Relaxed point defects in Nb3Al2C (P4132)

Each is one defect in a periodic cell, named by the atoms that it adds and removes. Nearby atoms may have rearranged, and its site needn't be the most stable one. Unless it was free, the lattice is the bulk crystal's, which may come from another functional.

One interstitial Cl atom (Al32C16ClNb48), relaxed in r2SCAN with the lattice free:
97
Lattice="-7.1297 -7.1007 -7.1297 -7.1007 -7.1297 7.1297 -7.1297 7.1297 7.1007" pbc="T T T"
Nb -8.567 -7.406 -4.454
Nb -6.053 -5.841 -3.876
Cl -6.891 -3.784 -3.341
Nb -9.904 -5.051 -3.234
Al -11.181 -7.618 -3.066
C -8.036 -6.25 -2.691
Nb -4.834 -3.249 -2.503
Al -11.954 -5.84 -1.288
Nb -7.425 -4.621 -1.284
Nb -9.223 -6.825 -0.867
C -13.358 -2.655 -0.904
C -6.241 -2.639 -0.875
Al -10.164 -4.08 -0.511
Nb -11.577 -8.579 -0.311
Nb -11.564 -1.465 -0.348
Nb -4.417 -1.452 -0.3
Nb -8.004 -2.107 0.282
Al -13.75 -6.573 0.477
Al -13.724 0.516 0.486
Al -6.616 0.506 0.494
Nb -12.724 -11.02 0.776
C -9.792 -8.029 0.901
Nb -12.772 -3.861 0.879
Nb -5.641 -3.876 0.906
C -9.775 -0.896 0.859
C -2.649 -0.883 0.904
Al -15.514 -4.782 1.25
Al -8.405 -4.855 1.322
Nb -10.979 0.872 1.428
Nb -10.998 -6.241 1.47
Nb -3.86 0.903 1.455
Nb -10.369 -9.8 2.112
Nb -10.351 -2.679 2.075
Nb -3.216 -2.665 2.112
Al -12.949 -1.317 2.245
Al -12.959 -8.329 2.258
Al -5.828 -1.276 2.275
Al -15.164 -9.741 2.616
Nb -15.75 -7.305 2.621
Nb -8.568 -0.328 2.641
Nb -8.576 -7.453 2.684
C -11.555 -4.446 2.66
Al -7.605 -3.056 3.041
Al -14.748 -3.036 3.046
Nb -13.337 -5.629 3.229
Nb -6.233 1.461 3.225
Nb -6.213 -5.659 3.257
Nb -16.914 -4.992 3.856
Nb -9.771 -5.033 3.866
Nb -9.774 2.096 3.852
Al -11.161 -0.524 4.042
Al -11.162 -7.64 4.085
C -15.134 -6.198 4.43
Nb -12.145 -3.252 4.438
Nb -5.006 -3.249 4.446
C -8.003 0.883 4.43
Nb -5.046 3.876 4.443
C -7.991 -6.249 4.451
Al -16.576 -9.383 4.821
Al -16.529 -2.27 4.822
Al -9.401 -2.29 4.787
Al -9.358 4.86 4.831
Nb -13.928 -0.901 5.009
Nb -6.795 -0.89 4.997
Nb -13.885 -7.9 5.056
Nb -7.421 -4.467 5.634
Nb -14.555 -4.441 5.645
Nb -7.423 2.668 5.635
Al -11.939 -5.85 5.845
Al -19.065 -5.836 5.826
Al -11.932 1.258 5.848
Nb -16.326 -6.814 6.203
Nb -9.181 -6.806 6.246
C -13.351 -2.671 6.223
C -6.221 -2.67 6.203
Nb -9.218 0.338 6.202
Al -17.286 -4.059 6.6
Al -10.173 -4.054 6.578
Al -10.151 3.064 6.619
Nb -11.578 -1.456 6.768
Nb -8.03 -2.054 7.31
Nb -15.139 -2.107 7.434
Nb -7.995 5.031 7.429
Al -13.738 0.486 7.63
Nb -12.783 -3.88 7.996
C -9.817 -0.858 7.963
Al -8.392 -4.845 8.334
Al -15.505 -4.846 8.381
Nb -11.012 0.904 8.562
Nb -10.47 -2.645 9.16
Al -12.993 -1.274 9.395
C -18.655 -4.433 9.744
C -11.578 -4.454 9.776
C -11.557 2.676 9.777
Al -14.739 -3.07 10.162
Al -11.202 -0.501 11.16
Nb -13.914 -0.903 12.138
